Relaxed structures: P4/mbm Mo3B2(100) on I4/mmm La2BiO2(103)

6 cells of Mo3B2(100) on 3 of La2BiO2(103), with [013] along [3-3-1]; the film is strained by +1.3% and −1.1% in the plane and +0.1% along its normal. The learned potential PET-MAD placed the film on the substrate, for up to three pairs of terminations. DFT then relaxed up to 6 Å on each side of the interface, with the rest of the substrate held and the rest of the film rigid, and the same atoms of each slab alone.

The strained slab of P4/mbm Mo3B2(100) alone (48 B and 72 Mo atoms), relaxed in r2SCAN+rVV10:
120
Lattice="-6.0867 -9.325 0 6.0867 -9.325 0 0 0 25.6" pbc="T T F"
B -2.037 -12.712 7.261
B -2.037 -9.603 7.261
B 4.05 -9.603 7.261
B -2.037 -6.495 7.261
B 4.05 -6.495 7.261
B -2.037 -3.387 7.261
Mo -0.454 -17.374 7.6
Mo -0.454 -14.266 7.6
Mo -0.454 -11.157 7.6
Mo -0.454 -8.049 7.6
Mo -0.454 -4.941 7.6
Mo -0.454 -1.832 7.6
Mo 2.691 -14.266 8.306
Mo -3.395 -11.157 8.306
Mo 2.691 -11.157 8.306
Mo -3.395 -8.049 8.306
Mo 2.691 -8.049 8.306
Mo 2.691 -4.941 8.306
B 0.966 -15.82 8.645
B 0.966 -12.712 8.645
B -5.121 -9.603 8.645
B 0.966 -9.603 8.645
B 0.966 -6.495 8.645
B 0.966 -3.387 8.645
Mo -1.393 -15.82 9.433
Mo -1.393 -12.712 9.433
Mo -1.393 -9.603 9.433
Mo 4.694 -9.603 9.433
Mo -1.393 -6.495 9.433
Mo -1.393 -3.387 9.433
B -3.774 -12.712 10.008
B 2.313 -12.712 10.008
B -3.774 -9.603 10.008
B 2.313 -9.603 10.007
B -3.774 -6.495 10.008
B 2.313 -6.495 10.008
Mo 0.611 -17.374 10.457
Mo 0.611 -14.266 10.457
Mo 0.612 -11.157 10.457
Mo 0.612 -8.049 10.457
Mo 0.611 -4.941 10.457
Mo 0.611 -1.832 10.457
Mo -2.481 -14.266 11.371
Mo -2.481 -11.158 11.371
Mo 3.605 -11.158 11.371
Mo -2.481 -8.049 11.371
Mo 3.605 -8.049 11.371
Mo -2.481 -4.941 11.371
B -0.711 -15.82 11.722
B -0.711 -12.712 11.722
B -0.711 -9.603 11.722
B 5.376 -9.603 11.722
B -0.711 -6.495 11.722
B -0.711 -3.387 11.722
Mo 1.642 -15.819 12.404
Mo 1.642 -12.711 12.404
Mo -4.445 -9.602 12.404
Mo 1.642 -9.602 12.404
Mo 1.642 -6.494 12.404
Mo 1.642 -3.386 12.404
B -2.087 -12.713 13.083
B -2.087 -9.604 13.083
B 4 -9.605 13.083
B -2.087 -6.496 13.083
B 4 -6.496 13.083
B -2.087 -3.388 13.083
Mo -0.352 -17.374 13.429
Mo -0.352 -14.266 13.429
Mo -0.352 -11.158 13.429
Mo -0.352 -8.049 13.429
Mo -0.352 -4.941 13.429
Mo -0.352 -1.833 13.429
Mo 2.684 -14.268 14.366
Mo -3.402 -11.16 14.366
Mo 2.684 -11.16 14.366
Mo -3.402 -8.052 14.366
Mo 2.684 -8.052 14.366
Mo 2.684 -4.943 14.366
B 0.959 -15.822 14.695
B 0.959 -12.714 14.695
B -5.127 -9.606 14.695
B 0.959 -9.606 14.695
B 0.959 -6.497 14.695
B 0.959 -3.389 14.695
Mo -1.39 -15.82 15.396
Mo -1.39 -12.712 15.396
Mo -1.39 -9.603 15.396
Mo 4.696 -9.603 15.396
Mo -1.39 -6.495 15.396
Mo -1.39 -3.387 15.396
B -3.684 -12.714 16.132
B 2.403 -12.715 16.132
B -3.684 -9.606 16.132
B 2.403 -9.606 16.132
B -3.684 -6.498 16.132
B 2.403 -6.498 16.132
Mo 0.652 -17.378 16.458
Mo 0.652 -14.269 16.458
Mo 0.652 -11.161 16.458
Mo 0.652 -8.052 16.458
Mo 0.652 -4.944 16.458
Mo 0.652 -1.836 16.458
Mo -2.393 -14.264 17.309
Mo -2.393 -11.156 17.309
Mo 3.694 -11.156 17.309
Mo -2.393 -8.047 17.309
Mo 3.694 -8.047 17.309
Mo -2.393 -4.939 17.309
B -0.64 -15.826 17.623
B -0.64 -12.718 17.623
B -0.64 -9.61 17.623
B 5.446 -9.61 17.623
B -0.64 -6.501 17.623
B -0.64 -3.393 17.623
Mo 1.526 -15.823 18.312
Mo 1.526 -12.715 18.312
Mo -4.56 -9.607 18.312
Mo 1.526 -9.607 18.312
Mo 1.526 -6.498 18.312
Mo 1.526 -3.39 18.312
